Relaxed crystal structures

Ni7O8 (P2/m), relaxed in r2SCAN+U:
{"group": "P2/m", "cell": {"a": 5.092, "b": 2.937, "c": 9.767, "beta": 101.62}, "sites": [["Ni", "1e", 0.5, 0.5, 0], ["Ni", "2m", 0.7432, 0, 0.2513], ["Ni", "2n", 0.2294, 0.5, 0.2326], ["Ni", "1g", 0.5, 0, 0.5], ["Ni", "1f", 0, 0.5, 0.5], ["O", "2m", 0.391, 0, 0.1316], ["O", "2n", 0.8443, 0.5, 0.1452], ["O", "2m", 0.1185, 0, 0.3739], ["O", "2n", 0.6178, 0.5, 0.3775]]}
